Relaxed surfaces of AgCd7Mg8Te16 (Pm)

Miller indices refer to the conventional cell with roughly a = 15.9 Å, b = 9.2 Å, c = 7.5 Å, beta = 90.0°. A slab's termination, or an adsorbate's site, needn't be the most stable one. Unless it was free, the lattice is the bulk crystal's, which may come from another functional.

A (100) slab (AgCd7Mg8Te16), relaxed in RPBE with the first 16 atoms held:
32
Lattice="7.6906 0 0 0 9.3499 0 0 0 27.9464" pbc="T T F"
Te 0.781 0 5.762
Te 0.779 4.675 5.771
Cd 3.398 0 6.606
Cd 3.396 4.675 6.616
Mg 0.133 2.332 7.246
Mg 0.133 7.017 7.246
Te 4.873 2.337 7.333
Te 4.873 7.013 7.333
Te 1.007 2.3 9.992
Mg 3.861 2.32 10.013
Te 1.007 7.05 9.992
Mg 3.861 7.03 10.013
Ag 7.649 0 11.34
Cd 0.01 4.675 11.348
Te 4.784 4.675 11.34
Te 4.804 0 11.355
Te 0.888 0 14.043
Cd 3.786 0 14.058
Te 0.925 4.675 14.098
Cd 3.849 4.675 14.099
Mg 7.667 2.315 15.385
Mg 7.667 7.034 15.385
Te 4.802 2.325 15.503
Te 4.802 7.025 15.503
Te 0.935 2.335 18.089
Te 0.935 7.014 18.089
Mg 3.878 2.336 18.236
Mg 3.878 7.014 18.236
Cd 7.142 0 18.816
Cd 7.149 4.675 18.814
Te 4.54 0 19.702
Te 4.544 4.675 19.695

A (100) slab with Cl added as an adsorbate (AgCd7ClMg8Te16), relaxed in RPBE with the first 16 atoms held:
33
Lattice="7.6906 0 0 0 9.3499 0 0 0 27.9464" pbc="T T F"
Te 4.53 0 5.762
Te 4.528 4.675 5.767
Cd 7.14 0 6.623
Cd 7.142 4.675 6.616
Mg 3.882 2.335 7.238
Mg 3.882 7.015 7.238
Te 0.935 2.338 7.331
Te 0.935 7.012 7.331
Te 4.804 2.324 9.976
Mg 7.665 2.314 10.029
Te 4.804 7.026 9.976
Mg 7.665 7.036 10.029
Te 0.911 4.675 11.338
Te 0.873 0 11.39
Cd 3.759 0 11.407
Cd 3.824 4.675 11.362
Ag 7.6 0.015 14.04
Te 4.753 0.026 14.134
Te 4.757 4.626 14.133
Cd 7.683 4.691 14.078
Mg 3.794 7.021 15.235
Mg 3.664 2.296 15.318
Te 0.996 7.048 15.493
Te 0.853 2.328 15.557
Te 5.038 6.949 17.947
Mg 7.398 2.349 18.021
Mg 0.199 6.922 18.096
Te 4.565 2.284 18.151
Cd 3.583 4.795 19.048
Cd 3.606 9.11 19.074
Cl 0.661 2.252 20.12
Te 1.221 5.502 20.391
Te 1.228 8.372 20.381

A (100) slab (AgCd7Mg8Te16), relaxed in RPBE with the first 16 atoms held:
32
Lattice="7.6906 0 0 0 9.3499 0 0 0 27.9464" pbc="T T F"
Te 4.53 0 5.762
Te 4.528 4.675 5.767
Cd 7.14 0 6.623
Cd 7.142 4.675 6.616
Mg 3.882 2.335 7.238
Mg 3.882 7.015 7.238
Te 0.935 2.338 7.331
Te 0.935 7.012 7.331
Te 4.804 2.324 9.976
Mg 7.665 2.314 10.029
Te 4.804 7.026 9.976
Mg 7.665 7.036 10.029
Te 0.911 4.675 11.338
Te 0.873 0 11.39
Cd 3.759 0 11.407
Cd 3.824 4.675 11.362
Te 4.809 0.005 14.083
Ag 7.669 0 14.12
Cd 0.021 4.681 14.11
Te 4.786 4.676 14.096
Mg 3.838 2.321 15.391
Mg 3.84 7.033 15.383
Te 0.979 2.303 15.497
Te 0.981 7.049 15.498
Te 4.825 2.338 18.087
Te 4.826 7.012 18.079
Mg 0.077 2.328 18.235
Mg 0.078 7.013 18.233
Cd 3.348 -0.001 18.817
Cd 3.345 4.677 18.806
Te 0.742 4.672 19.695
Te 0.745 9.346 19.701
